Relaxed structures from a DFT study of these cases:
- HfCl4 adsorbed on amorphous SiO2 with 4.1 Si-CH3 per nm²
- the reaction HfCl4 → HfCl3* + Cl* (opening one of the surface's Si-O bonds) on amorphous SiO2 with 4.1 Si-CH3 per nm²
- the reaction HfCl4 → HfCl3* + Cl* on amorphous SiO2 with 4.1 Si-CH3 per nm²

They can include metastable forms and reference structures, such as a clean host or a free molecule. Learned potentials proposed many of the starting structures, and made any amorphous part.

A slab (C6Cl4H24HfO54Si29), relaxed in r2SCAN+rVV10 with the first 34 atoms held:
118
Lattice="12.0481 0 0 -0.1842 12.0409 0 0 0 30" pbc="T T F"
H 6.495 8.504 6
H 1.397 2.37 6.221
H 5.891 4.253 6.189
H 11.44 11.547 6.236
O 0.269 11.59 6.618
O 0.771 2.226 6.933
O 8.161 3.645 7.092
H 10.634 4.226 7.212
Si 6.606 3.958 7.436
Si 6.571 8.685 7.449
Si 0.771 0.764 7.654
O 7.192 10.182 7.744
H 2.94 4.14 7.884
Si 9.444 3.98 8.027
O 5.941 2.668 8.148
O 7.549 7.546 8.092
O 5.076 8.57 8.086
O 2.237 0.405 8.21
O 6.488 5.182 8.481
O 9.145 0.083 8.704
O 11.695 0.874 8.784
O 9.067 5.368 8.81
O 3.884 10.753 8.875
O 9.703 2.679 8.951
Si 7.654 6.183 8.968
Si 7.948 10.878 9
Si 3.326 0.06 9.346
Si 10.2 1.178 9.301
Si 4.285 9.267 9.312
O 8.806 9.659 9.647
O 2.968 8.441 9.835
O 6.863 11.426 10.101
O 5.329 9.28 10.562
O 2.308 11.819 10.685
Si 2.98 4.307 9.333
O 2.977 5.903 9.469
O 4.469 1.163 9.66
Si 5.35 2.523 9.667
O 4.345 3.74 9.983
O 1.75 3.653 10.168
O 7.335 6.454 10.53
Si 2.847 7.029 10.588
O 6.499 2.638 10.819
O 10.32 1.083 10.902
Si 9.233 9.482 11.205
O 1.426 6.832 11.345
O 10.721 10.022 11.46
O 11.694 3.264 11.608
O 4.154 7.012 11.567
Si 1.263 3.362 11.69
O 9.043 7.974 11.716
Si 7.097 11.44 11.712
O 9 3.126 11.835
Si 4.992 8.374 11.899
Si 10.424 2.32 11.952
Si 7.546 2.409 12.041
Si 7.713 7.077 11.973
Si 2.009 0.355 12.108
O 7.872 0.836 12.07
O 8.221 10.366 12.091
O 1.982 1.981 12.196
O 0.325 11.895 12.338
O 6.426 7.956 12.512
O 1.65 4.614 12.68
Si 1.179 6.178 12.817
O 3.941 9.238 12.797
Si 11.472 10.632 12.754
O 5.887 11.151 12.761
O 8.072 5.987 13.083
O 0.437 9.439 13.191
O 2.803 11.687 13.204
O 10.711 1.745 13.419
O 11.735 6.237 13.454
O 7.025 2.716 13.55
O 1.97 7.239 13.794
Si 3.38 10.327 13.825
O 10.43 11.182 13.876
H 10.433 4.288 14.17
H 8.948 3.421 14.321
Si 1.174 8.566 14.332
Si 6.03 11.157 14.418
Si 10.284 0.635 14.526
Si 8.591 5.821 14.637
H 8.3 10.226 14.682
O 8.7 0.911 14.798
C 9.514 4.227 14.754
H 7.027 9.016 14.832
O 6.164 0.639 14.909
Si 7.312 1.781 14.898
O 2.311 9.62 14.884
O 4.549 10.6 14.924
Si 11.332 6.673 15.019
O 9.74 6.956 14.998
C 7.309 10.039 15.086
O 0.052 8.093 15.371
H 6.327 5.405 15.496
H 6.805 7.076 15.728
H 9.778 3.97 15.779
C 7.165 6.048 15.77
H 0.25 0.745 15.92
H -0.019 4.439 15.892
C 11.222 0.824 16.082
H 7.337 10.123 16.174
C -0.053 5.467 16.25
Cl 4.27 7.843 16.389
H 11.018 1.791 16.547
C 7.117 2.686 16.478
H 6.124 3.138 16.517
H 0.965 5.772 16.506
Cl 2.768 0.189 16.592
H 7.854 3.454 16.684
H 10.945 0.045 16.796
H 7.43 5.845 16.809
Hf 3.479 10.036 16.942
H 11.414 5.49 17.175
H 7.161 1.94 17.276
Cl 5.287 10.68 18.26
Cl 1.782 9.31 18.352

A slab (C6Cl4H24HfO54Si29), relaxed in r2SCAN+rVV10 with the first 34 atoms held:
118
Lattice="12.0481 0 0 -0.1842 12.0409 0 0 0 30" pbc="T T F"
H 6.495 8.504 6
H 1.397 2.37 6.221
H 5.891 4.253 6.189
H 11.44 11.547 6.236
O 0.269 11.59 6.618
O 0.771 2.226 6.933
O 8.161 3.645 7.092
H 10.634 4.226 7.212
Si 6.606 3.958 7.436
Si 6.571 8.685 7.449
Si 0.771 0.764 7.654
O 7.192 10.182 7.744
H 2.94 4.14 7.884
Si 9.444 3.98 8.027
O 5.941 2.668 8.148
O 7.549 7.546 8.092
O 5.076 8.57 8.086
O 2.237 0.405 8.21
O 6.488 5.182 8.481
O 9.145 0.083 8.704
O 11.695 0.874 8.784
O 9.067 5.368 8.81
O 3.884 10.753 8.875
O 9.703 2.679 8.951
Si 7.654 6.183 8.968
Si 7.948 10.878 9
Si 3.326 0.06 9.346
Si 10.2 1.178 9.301
Si 4.285 9.267 9.312
O 8.806 9.659 9.647
O 2.968 8.441 9.835
O 6.863 11.426 10.101
O 5.329 9.28 10.562
O 2.308 11.819 10.685
Si 2.943 4.285 9.35
O 2.985 5.88 9.508
Si 5.339 2.519 9.645
O 4.479 1.149 9.661
O 4.302 3.697 10.002
O 1.693 3.624 10.178
O 7.342 6.462 10.528
Si 2.862 7.032 10.605
O 6.568 2.663 10.687
O 10.268 1.061 10.905
Si 9.239 9.506 11.209
O 1.446 6.804 11.361
O 10.765 9.939 11.444
O 4.154 7.056 11.598
Si 1.246 3.298 11.713
O 9.011 8.014 11.75
Si 7.125 11.518 11.709
O 11.683 3.125 11.774
O 8.998 3.143 11.911
Si 5 8.418 11.933
Si 10.353 2.225 12.033
Si 7.496 2.506 12.004
Si 7.703 7.084 11.975
Si 2.022 0.301 12.119
O 7.801 0.937 12.144
O 8.312 10.498 12.077
O 1.998 1.93 12.209
O 0.324 11.841 12.282
O 6.436 7.97 12.523
O 1.67 4.552 12.681
Si 11.618 10.474 12.697
O 5.904 11.213 12.723
Si 1.205 6.117 12.815
O 4.039 9.272 12.914
O 0.629 9.301 13.028
O 8.053 5.969 13.066
O 6.703 3.039 13.308
O 2.761 11.648 13.252
O 11.744 6.174 13.406
O 10.453 1.529 13.481
H 3.744 2.259 13.719
O 2.025 7.11 13.835
Si 3.431 10.344 13.969
O 10.729 10.963 13.976
H 10.211 4.1 14.265
Si 1.281 8.506 14.292
Si 6.048 11.334 14.379
Si 10.916 0.448 14.596
Si 6.008 2.398 14.644
C 4.198 2.675 14.617
H 8.677 3.317 14.586
H 3.971 3.743 14.635
Si 8.528 5.809 14.634
H 1.246 1.168 14.667
H 7.006 9.181 14.723
H 8.311 10.36 14.68
O 6.447 0.845 14.76
C 9.304 4.15 14.871
O 2.359 9.542 14.901
O 4.584 10.889 14.94
Si 11.336 6.649 14.951
O 9.74 6.891 14.952
C 7.302 10.182 15.042
O 0.06 8.076 15.258
C 0.467 0.914 15.384
H 3.723 2.208 15.483
H 6.211 5.675 15.497
C 7.112 6.239 15.742
H 6.879 7.302 15.659
H 9.588 4.011 15.915
H 11.872 4.407 15.882
H 0.833 0.101 16.016
H 0.306 1.784 16.025
O 6.621 3.103 15.993
Cl 9.519 0.515 16.1
H 7.31 10.213 16.133
C -0.075 5.443 16.198
H 0.984 5.644 16.376
H 7.367 6.051 16.789
H 11.454 5.557 17.153
Hf 6.798 2.975 17.875
Cl 6.498 0.753 18.443
Cl 8.857 3.784 18.596
Cl 5.079 4.231 18.786

A slab (C6Cl4H24HfO54Si29), relaxed in r2SCAN+rVV10 with the first 34 atoms held:
118
Lattice="12.0481 0 0 -0.1842 12.0409 0 0 0 30" pbc="T T F"
H 6.495 8.504 6
H 1.397 2.37 6.221
H 5.891 4.253 6.189
H 11.44 11.547 6.236
O 0.269 11.59 6.618
O 0.771 2.226 6.933
O 8.161 3.645 7.092
H 10.634 4.226 7.212
Si 6.606 3.958 7.436
Si 6.571 8.685 7.449
Si 0.771 0.764 7.654
O 7.192 10.182 7.744
H 2.94 4.14 7.884
Si 9.444 3.98 8.027
O 5.941 2.668 8.148
O 7.549 7.546 8.092
O 5.076 8.57 8.086
O 2.237 0.405 8.21
O 6.488 5.182 8.481
O 9.145 0.083 8.704
O 11.695 0.874 8.784
O 9.067 5.368 8.81
O 3.884 10.753 8.875
O 9.703 2.679 8.951
Si 7.654 6.183 8.968
Si 7.948 10.878 9
Si 3.326 0.06 9.346
Si 10.2 1.178 9.301
Si 4.285 9.267 9.312
O 8.806 9.659 9.647
O 2.968 8.441 9.835
O 6.863 11.426 10.101
O 5.329 9.28 10.562
O 2.308 11.819 10.685
Si 2.993 4.298 9.332
O 2.99 5.894 9.463
O 4.466 1.164 9.656
Si 5.351 2.517 9.661
O 4.361 3.743 9.985
O 1.776 3.617 10.164
O 7.341 6.444 10.534
Si 2.861 7.024 10.577
O 6.509 2.62 10.798
O 10.335 1.09 10.901
Si 9.224 9.492 11.209
O 1.426 6.812 11.311
O 10.694 10.058 11.504
O 11.688 3.291 11.561
O 4.157 7.016 11.565
Si 1.26 3.326 11.675
O 9.05 7.976 11.704
Si 7.098 11.454 11.713
O 8.993 3.147 11.814
Si 10.421 2.35 11.921
Si 4.986 8.388 11.908
Si 7.551 2.405 12.019
Si 7.713 7.093 11.967
Si 2.033 0.294 12.145
O 7.916 0.841 12.059
O 8.196 10.354 12.094
O 1.922 1.929 12.21
O 0.387 11.754 12.442
O 6.427 7.96 12.507
O 1.647 4.585 12.665
O 5.883 11.213 12.749
Si 1.183 6.151 12.773
O 3.963 9.235 12.828
Si 11.411 10.593 12.852
O 8.083 6.035 13.108
O 2.853 11.675 13.238
O 10.727 1.801 13.394
O 11.739 6.244 13.412
O 0.139 9.273 13.396
O 6.989 2.726 13.509
O 1.969 7.196 13.763
Si 3.405 10.299 13.915
O 10.388 11.259 13.934
H 10.3 4.275 14.14
H 8.773 3.509 14.273
Si 1.176 8.501 14.359
Si 6 11.184 14.414
Si 10.276 0.735 14.53
C 9.397 4.242 14.75
Si 8.58 5.887 14.664
H 7.167 9.101 14.671
H 8.339 10.405 14.732
O 8.703 1.028 14.825
O 2.26 9.58 14.814
O 6.166 0.67 14.924
Si 7.278 1.834 14.884
O 4.583 10.608 14.946
Si 11.378 6.506 15.011
O 9.82 6.926 15.032
C 7.343 10.11 15.047
H 0.071 4.189 15.355
H 6.31 5.589 15.541
O 0.22 7.857 15.557
H 6.835 7.264 15.691
H 9.665 3.913 15.75
C 7.16 6.227 15.788
H 0.255 0.918 15.91
C 0.005 5.079 15.981
C 11.232 1.064 16.057
H 7.306 10.08 16.139
H 1.019 5.33 16.3
H 11.069 2.101 16.358
C 7.015 2.791 16.43
H 5.995 3.181 16.431
H 7.695 3.613 16.62
H 7.425 6.064 16.835
H 10.916 0.422 16.879
H 11.477 4.836 16.871
H 7.088 2.084 17.26
Cl 2.721 7.185 17.298
Cl 0.574 10.501 17.349
Hf 0.724 8.261 17.897
Cl 10.691 7.228 18.198
Cl 1.226 8.493 20.145

A slab (C6Cl4H24HfO54Si29), relaxed in r2SCAN+rVV10 with the first 34 atoms held:
118
Lattice="12.0481 0 0 -0.1842 12.0409 0 0 0 30" pbc="T T F"
H 6.495 8.504 6
H 1.397 2.37 6.221
H 5.891 4.253 6.189
H 11.44 11.547 6.236
O 0.269 11.59 6.618
O 0.771 2.226 6.933
O 8.161 3.645 7.092
H 10.634 4.226 7.212
Si 6.606 3.958 7.436
Si 6.571 8.685 7.449
Si 0.771 0.764 7.654
O 7.192 10.182 7.744
H 2.94 4.14 7.884
Si 9.444 3.98 8.027
O 5.941 2.668 8.148
O 7.549 7.546 8.092
O 5.076 8.57 8.086
O 2.237 0.405 8.21
O 6.488 5.182 8.481
O 9.145 0.083 8.704
O 11.695 0.874 8.784
O 9.067 5.368 8.81
O 3.884 10.753 8.875
O 9.703 2.679 8.951
Si 7.654 6.183 8.968
Si 7.948 10.878 9
Si 3.326 0.06 9.346
Si 10.2 1.178 9.301
Si 4.285 9.267 9.312
O 8.806 9.659 9.647
O 2.968 8.441 9.835
O 6.863 11.426 10.101
O 5.329 9.28 10.562
O 2.308 11.819 10.685
Si 2.98 4.307 9.333
O 2.975 5.902 9.469
O 4.469 1.163 9.66
Si 5.35 2.524 9.667
O 4.346 3.741 9.983
O 1.75 3.651 10.167
O 7.335 6.453 10.53
Si 2.847 7.029 10.588
O 6.499 2.639 10.82
O 10.32 1.083 10.903
Si 9.233 9.482 11.205
O 1.426 6.833 11.345
O 10.72 10.022 11.461
O 11.693 3.265 11.606
O 4.154 7.012 11.566
Si 1.263 3.361 11.69
O 9.044 7.973 11.716
Si 7.097 11.44 11.713
O 9 3.126 11.837
Si 4.992 8.373 11.898
Si 10.424 2.32 11.952
Si 7.546 2.409 12.042
Si 7.714 7.076 11.972
Si 2.009 0.354 12.108
O 7.871 0.836 12.071
O 8.221 10.366 12.091
O 1.981 1.98 12.198
O 0.326 11.893 12.338
O 6.427 7.954 12.511
O 1.65 4.615 12.68
Si 1.178 6.178 12.817
O 3.942 9.237 12.798
Si 11.472 10.63 12.755
O 5.886 11.151 12.76
O 8.075 5.985 13.081
O 0.434 9.436 13.192
O 2.804 11.686 13.204
O 10.714 1.745 13.418
O 11.735 6.237 13.453
O 7.025 2.716 13.553
O 1.97 7.238 13.796
Si 3.379 10.326 13.826
O 10.431 11.182 13.879
H 10.432 4.283 14.172
H 8.951 3.413 14.335
Si 1.173 8.565 14.333
Si 6.03 11.154 14.417
Si 10.286 0.635 14.526
Si 8.591 5.818 14.636
H 8.301 10.228 14.689
O 8.703 0.911 14.798
C 9.515 4.225 14.759
H 7.03 9.011 14.809
O 6.167 0.635 14.91
Si 7.313 1.779 14.899
O 2.309 9.621 14.884
O 4.548 10.601 14.924
Si 11.332 6.67 15.02
O 9.739 6.953 15.001
C 7.306 10.031 15.081
O 0.05 8.092 15.372
H 6.326 5.393 15.482
H 6.792 7.068 15.71
H 9.783 3.98 15.785
C 7.157 6.042 15.761
H 0.253 0.764 15.919
H -0.006 4.438 15.883
C 11.224 0.827 16.082
C -0.049 5.462 16.249
H 7.323 10.098 16.171
Cl 4.273 7.851 16.397
C 7.12 2.678 16.483
H 6.112 3.094 16.544
H 0.966 5.773 16.511
Cl 2.77 0.197 16.585
H 11.005 1.788 16.553
H 7.834 3.472 16.674
H 10.958 0.039 16.79
H 7.415 5.845 16.803
Hf 3.48 10.045 16.942
H 11.415 5.475 17.171
H 7.208 1.933 17.278
Cl 1.779 9.319 18.348
Cl 5.284 10.693 18.262

A slab (C6Cl4H24HfO54Si29), relaxed in r2SCAN+rVV10 with the first 34 atoms held:
118
Lattice="12.0481 0 0 -0.1842 12.0409 0 0 0 30" pbc="T T F"
H 6.495 8.504 6
H 1.397 2.37 6.221
H 5.891 4.253 6.189
H 11.44 11.547 6.236
O 0.269 11.59 6.618
O 0.771 2.226 6.933
O 8.161 3.645 7.092
H 10.634 4.226 7.212
Si 6.606 3.958 7.436
Si 6.571 8.685 7.449
Si 0.771 0.764 7.654
O 7.192 10.182 7.744
H 2.94 4.14 7.884
Si 9.444 3.98 8.027
O 5.941 2.668 8.148
O 7.549 7.546 8.092
O 5.076 8.57 8.086
O 2.237 0.405 8.21
O 6.488 5.182 8.481
O 9.145 0.083 8.704
O 11.695 0.874 8.784
O 9.067 5.368 8.81
O 3.884 10.753 8.875
O 9.703 2.679 8.951
Si 7.654 6.183 8.968
Si 7.948 10.878 9
Si 3.326 0.06 9.346
Si 10.2 1.178 9.301
Si 4.285 9.267 9.312
O 8.806 9.659 9.647
O 2.968 8.441 9.835
O 6.863 11.426 10.101
O 5.329 9.28 10.562
O 2.308 11.819 10.685
Si 2.998 4.306 9.335
O 2.997 5.9 9.479
O 4.469 1.164 9.658
Si 5.356 2.517 9.666
O 4.366 3.743 9.986
O 1.779 3.634 10.17
O 7.333 6.453 10.528
Si 2.852 7.031 10.594
O 6.513 2.62 10.814
O 10.337 1.087 10.9
Si 9.222 9.485 11.204
O 1.424 6.814 11.336
O 10.702 10.047 11.438
O 11.71 3.276 11.582
O 4.146 7.033 11.586
Si 1.281 3.342 11.687
O 9.046 7.973 11.715
Si 7.106 11.458 11.712
O 9.017 3.146 11.813
Si 10.44 2.338 11.927
Si 4.986 8.398 11.917
Si 7.574 2.406 12.022
Si 7.709 7.086 11.964
Si 2.025 0.321 12.13
O 7.935 0.84 12.058
O 8.199 10.352 12.093
O 1.973 1.955 12.21
O 0.338 11.858 12.357
O 6.428 7.958 12.512
O 1.659 4.595 12.683
Si 11.459 10.608 12.748
Si 1.174 6.157 12.805
O 5.887 11.242 12.752
O 3.986 9.255 12.856
O 8.07 5.991 13.074
O 0.337 9.36 13.194
O 2.792 11.665 13.247
O 10.732 1.772 13.399
O 11.724 6.209 13.438
O 7.056 2.717 13.533
O 1.959 7.203 13.794
Si 3.386 10.312 13.933
O 10.411 11.191 13.86
H 10.405 4.324 14.143
H 8.934 3.444 14.277
Si 1.168 8.549 14.323
Si 5.994 11.203 14.413
Si 10.317 0.651 14.491
Si 8.579 5.838 14.626
C 9.494 4.239 14.736
H 7.086 9.077 14.704
H 8.308 10.336 14.713
O 8.76 0.962 14.848
Si 7.357 1.814 14.896
O 2.274 9.579 14.861
O 6.212 0.681 14.954
Si 11.334 6.645 15.003
O 9.741 6.95 15.007
C 7.305 10.088 15.048
O 4.56 10.681 14.952
H 6.295 5.454 15.444
O 0.069 8.038 15.389
Cl 3 2.498 15.588
H 6.78 7.138 15.637
H 0.371 0.705 15.686
H 9.771 3.955 15.749
C 7.123 6.105 15.729
H -0.022 4.385 15.812
C 11.374 0.836 15.983
H 7.28 10.092 16.14
C -0.071 5.396 16.212
H 11.261 1.826 16.428
C 7.161 2.769 16.451
H 6.166 3.217 16.474
H 0.941 5.695 16.495
H 7.891 3.548 16.635
H 11.147 0.086 16.742
H 7.358 5.928 16.78
H 11.381 5.374 17.127
H 7.208 2.051 17.273
Hf 2.745 1.65 17.716
Cl 2.208 11.423 17.675
Cl 0.984 2.715 18.757
Cl 4.629 2.08 18.968

A slab (C6Cl4H24HfO54Si29), relaxed in r2SCAN+rVV10 with the first 34 atoms held:
118
Lattice="12.0481 0 0 -0.1842 12.0409 0 0 0 30" pbc="T T F"
H 6.495 8.504 6
H 1.397 2.37 6.221
H 5.891 4.253 6.189
H 11.44 11.547 6.236
O 0.269 11.59 6.618
O 0.771 2.226 6.933
O 8.161 3.645 7.092
H 10.634 4.226 7.212
Si 6.606 3.958 7.436
Si 6.571 8.685 7.449
Si 0.771 0.764 7.654
O 7.192 10.182 7.744
H 2.94 4.14 7.884
Si 9.444 3.98 8.027
O 5.941 2.668 8.148
O 7.549 7.546 8.092
O 5.076 8.57 8.086
O 2.237 0.405 8.21
O 6.488 5.182 8.481
O 9.145 0.083 8.704
O 11.695 0.874 8.784
O 9.067 5.368 8.81
O 3.884 10.753 8.875
O 9.703 2.679 8.951
Si 7.654 6.183 8.968
Si 7.948 10.878 9
Si 3.326 0.06 9.346
Si 10.2 1.178 9.301
Si 4.285 9.267 9.312
O 8.806 9.659 9.647
O 2.968 8.441 9.835
O 6.863 11.426 10.101
O 5.329 9.28 10.562
O 2.308 11.819 10.685
Si 2.979 4.307 9.333
O 2.974 5.902 9.469
O 4.469 1.163 9.66
Si 5.35 2.524 9.667
O 4.346 3.741 9.983
O 1.75 3.65 10.168
O 7.334 6.454 10.529
Si 2.847 7.029 10.588
O 6.499 2.639 10.82
O 10.32 1.083 10.903
Si 9.234 9.482 11.205
O 1.426 6.834 11.346
O 10.722 10.02 11.461
O 11.694 3.263 11.608
O 4.156 7.011 11.565
Si 1.264 3.361 11.691
O 9.044 7.973 11.716
Si 7.097 11.439 11.712
O 9 3.126 11.836
Si 4.992 8.373 11.898
Si 10.424 2.319 11.952
Si 7.546 2.409 12.042
Si 7.713 7.077 11.972
Si 2.01 0.353 12.109
O 7.871 0.836 12.071
O 8.223 10.367 12.09
O 1.982 1.979 12.199
O 0.325 11.894 12.338
O 6.427 7.956 12.511
O 1.651 4.615 12.68
Si 1.179 6.178 12.817
O 3.941 9.235 12.798
Si 11.473 10.631 12.755
O 5.887 11.15 12.76
O 8.073 5.984 13.08
O 0.437 9.438 13.195
O 2.804 11.683 13.204
O 10.71 1.744 13.42
O 11.734 6.237 13.451
O 7.024 2.717 13.551
O 1.969 7.237 13.797
Si 3.379 10.324 13.827
O 10.43 11.181 13.878
H 10.427 4.285 14.173
H 8.944 3.417 14.334
Si 1.174 8.565 14.335
Si 6.03 11.155 14.416
Si 10.283 0.634 14.526
Si 8.587 5.821 14.636
H 8.299 10.222 14.666
O 8.699 0.909 14.798
C 9.51 4.227 14.76
H 7.024 9.015 14.836
O 6.163 0.637 14.907
Si 7.31 1.78 14.898
O 2.31 9.62 14.888
O 4.55 10.598 14.924
Si 11.33 6.67 15.017
O 9.737 6.956 14.996
C 7.312 10.039 15.081
O 0.049 8.09 15.372
H 6.328 5.389 15.492
H 6.78 7.07 15.701
H 9.778 3.98 15.786
C 7.155 6.048 15.761
H 0.248 0.764 15.919
H -0.035 4.433 15.898
C 11.219 0.823 16.084
C -0.055 5.464 16.248
H 7.351 10.129 16.169
Cl 4.257 7.855 16.425
C 7.115 2.682 16.479
H 6.115 3.117 16.527
H 0.968 5.76 16.491
Cl 2.764 0.206 16.568
H 10.999 1.781 16.559
H 7.84 3.464 16.679
H 10.957 0.032 16.789
H 7.417 5.864 16.805
Hf 3.48 10.06 16.947
H 11.422 5.502 17.178
H 7.179 1.937 17.277
Cl 5.301 10.723 18.238
Cl 1.8 9.365 18.392

A slab (C6H24O54Si29), relaxed in r2SCAN+rVV10 with the first 34 atoms held:
113
Lattice="12.0481 0 0 -0.1842 12.0409 0 0 0 30" pbc="T T F"
H 6.495 8.504 6
H 1.397 2.37 6.221
H 5.891 4.253 6.189
H 11.44 11.547 6.236
O 0.269 11.59 6.618
O 0.771 2.226 6.933
O 8.161 3.645 7.092
H 10.634 4.226 7.212
Si 6.606 3.958 7.436
Si 6.571 8.685 7.449
Si 0.771 0.764 7.654
O 7.192 10.182 7.744
H 2.94 4.14 7.884
Si 9.444 3.98 8.027
O 5.941 2.668 8.148
O 7.549 7.546 8.092
O 5.076 8.57 8.086
O 2.237 0.405 8.21
O 6.488 5.182 8.481
O 9.145 0.083 8.704
O 11.695 0.874 8.784
O 9.067 5.368 8.81
O 3.884 10.753 8.875
O 9.703 2.679 8.951
Si 7.654 6.183 8.968
Si 7.948 10.878 9
Si 3.326 0.06 9.346
Si 10.2 1.178 9.301
Si 4.285 9.267 9.312
O 8.806 9.659 9.647
O 2.968 8.441 9.835
O 6.863 11.426 10.101
O 5.329 9.28 10.562
O 2.308 11.819 10.685
Si 2.994 4.277 9.345
O 2.999 5.87 9.503
O 4.459 1.159 9.672
Si 5.369 2.507 9.65
O 4.353 3.709 10.008
O 1.761 3.565 10.16
O 7.388 6.469 10.535
O 6.645 2.611 10.615
Si 2.899 7.026 10.601
O 10.287 1.034 10.901
Si 9.248 9.516 11.197
O 1.486 6.802 11.361
O 10.837 9.878 11.355
O 4.202 7.042 11.57
O 11.706 3.115 11.667
Si 1.266 3.286 11.678
Si 7.158 11.566 11.717
O 9.04 8.04 11.767
O 9.04 3.163 11.882
Si 5.048 8.4 11.929
Si 10.365 2.257 11.965
Si 7.499 2.573 12.003
Si 7.748 7.071 11.996
Si 2.129 0.305 12.15
O 8.402 10.579 12.055
O 7.813 0.991 12.183
O 1.972 1.908 12.254
O 6.483 7.973 12.516
O 0.344 11.84 12.497
O 1.633 4.53 12.65
Si 11.678 10.253 12.644
O 5.93 11.227 12.695
Si 1.223 6.098 12.8
O 4.074 9.221 12.922
O 0.779 9.207 12.952
H 3.972 3.902 13.116
O 8.121 5.977 13.088
O 6.74 3.289 13.177
O 2.779 11.562 13.253
O 10.612 1.509 13.408
O 11.759 6.204 13.36
O 2.086 7.033 13.843
Si 11.569 0.34 13.917
O 10.808 10.845 13.9
O 5.275 1.313 13.975
Si 3.527 10.294 13.994
C 4.234 3.919 14.175
Si 5.777 11.927 14.221
Si 1.382 8.436 14.295
H 4.428 4.96 14.446
Si 5.727 2.861 14.48
H 9.903 3.836 14.466
Si 8.497 5.856 14.7
H 8.249 0.531 14.792
H 3.368 3.583 14.751
Si 11.349 6.648 14.915
O 9.769 6.916 14.941
O 2.429 9.498 14.908
O 4.677 10.904 14.911
H 1.181 1.659 15.117
C 9.114 4.18 15.138
H 8.283 3.467 15.18
O 0.103 8.078 15.204
H 7.747 10.875 15.237
C 7.326 11.883 15.202
C 0.548 0.799 15.344
H 6.557 7.272 15.303
C 7.073 6.409 15.728
H 0.993 12.012 15.671
O 6.446 2.897 15.844
H 11.79 4.4 15.849
H 6.375 5.574 15.835
C -0.02 5.427 16.119
H 7.282 0.187 16.212
H 11.937 1.08 16.17
H 9.518 4.224 16.153
H 1.067 5.529 16.161
H 7.415 6.674 16.731
H 11.641 5.611 17.123

A slab (C6H24O54Si29), relaxed in r2SCAN+rVV10 with the first 34 atoms held:
113
Lattice="12.0481 0 0 -0.1842 12.0409 0 0 0 30" pbc="T T F"
H 6.495 8.504 6
H 1.397 2.37 6.221
H 5.891 4.253 6.189
H 11.44 11.547 6.236
O 0.269 11.59 6.618
O 0.771 2.226 6.933
O 8.161 3.645 7.092
H 10.634 4.226 7.212
Si 6.606 3.958 7.436
Si 6.571 8.685 7.449
Si 0.771 0.764 7.654
O 7.192 10.182 7.744
H 2.94 4.14 7.884
Si 9.444 3.98 8.027
O 5.941 2.668 8.148
O 7.549 7.546 8.092
O 5.076 8.57 8.086
O 2.237 0.405 8.21
O 6.488 5.182 8.481
O 9.145 0.083 8.704
O 11.695 0.874 8.784
O 9.067 5.368 8.81
O 3.884 10.753 8.875
O 9.703 2.679 8.951
Si 7.654 6.183 8.968
Si 7.948 10.878 9
Si 3.326 0.06 9.346
Si 10.2 1.178 9.301
Si 4.285 9.267 9.312
O 8.806 9.659 9.647
O 2.968 8.441 9.835
O 6.863 11.426 10.101
O 5.329 9.28 10.562
O 2.308 11.819 10.685
Si 2.997 4.306 9.335
O 2.989 5.9 9.479
O 4.468 1.165 9.659
Si 5.356 2.518 9.667
O 4.366 3.745 9.985
O 1.78 3.63 10.171
O 7.331 6.453 10.528
Si 2.849 7.031 10.594
O 6.512 2.621 10.816
O 10.333 1.086 10.901
Si 9.223 9.485 11.204
O 1.421 6.817 11.337
O 10.702 10.048 11.44
O 11.709 3.272 11.581
O 4.147 7.029 11.581
Si 1.28 3.34 11.687
O 9.044 7.974 11.715
Si 7.104 11.454 11.711
O 9.016 3.142 11.819
Si 10.439 2.334 11.931
Si 4.981 8.397 11.916
Si 7.571 2.406 12.026
Si 7.705 7.087 11.964
Si 2.027 0.32 12.131
O 7.925 0.838 12.066
O 8.203 10.355 12.093
O 1.974 1.955 12.215
O 0.34 11.858 12.357
O 6.424 7.958 12.512
O 1.654 4.596 12.682
O 5.883 11.22 12.743
Si 1.17 6.159 12.805
O 3.97 9.249 12.847
Si 11.458 10.611 12.75
O 8.064 5.993 13.074
O 0.336 9.362 13.194
O 2.796 11.665 13.247
O 10.734 1.774 13.404
O 11.72 6.209 13.44
O 7.055 2.721 13.538
O 1.953 7.203 13.797
Si 3.384 10.308 13.931
O 10.416 11.197 13.867
H 10.397 4.317 14.168
H 8.919 3.448 14.295
Si 1.165 8.552 14.325
Si 5.998 11.185 14.404
Si 10.324 0.657 14.505
Si 8.571 5.844 14.627
H 7.114 9.07 14.685
H 8.319 10.345 14.708
C 9.479 4.244 14.753
O 6.215 0.666 14.93
O 8.764 0.972 14.853
Si 7.35 1.806 14.895
O 2.269 9.584 14.864
O 4.568 10.656 14.945
Si 11.325 6.651 15.001
O 9.732 6.959 15.001
C 7.318 10.081 15.037
O 0.064 8.042 15.388
H 6.304 5.43 15.47
H 6.744 7.129 15.616
C 7.116 6.11 15.732
H 0.367 0.726 15.767
H 9.744 3.966 15.771
H -0.022 4.398 15.819
C 11.356 0.834 16.014
H 7.289 10.076 16.13
C 11.956 5.406 16.223
H 11.213 1.812 16.478
C 7.12 2.746 16.458
H 6.107 3.152 16.481
H 0.907 5.718 16.532
H 7.818 3.553 16.646
H 11.108 0.067 16.75
H 7.364 5.965 16.785
H 11.335 5.373 17.12
H 7.198 2.026 17.276
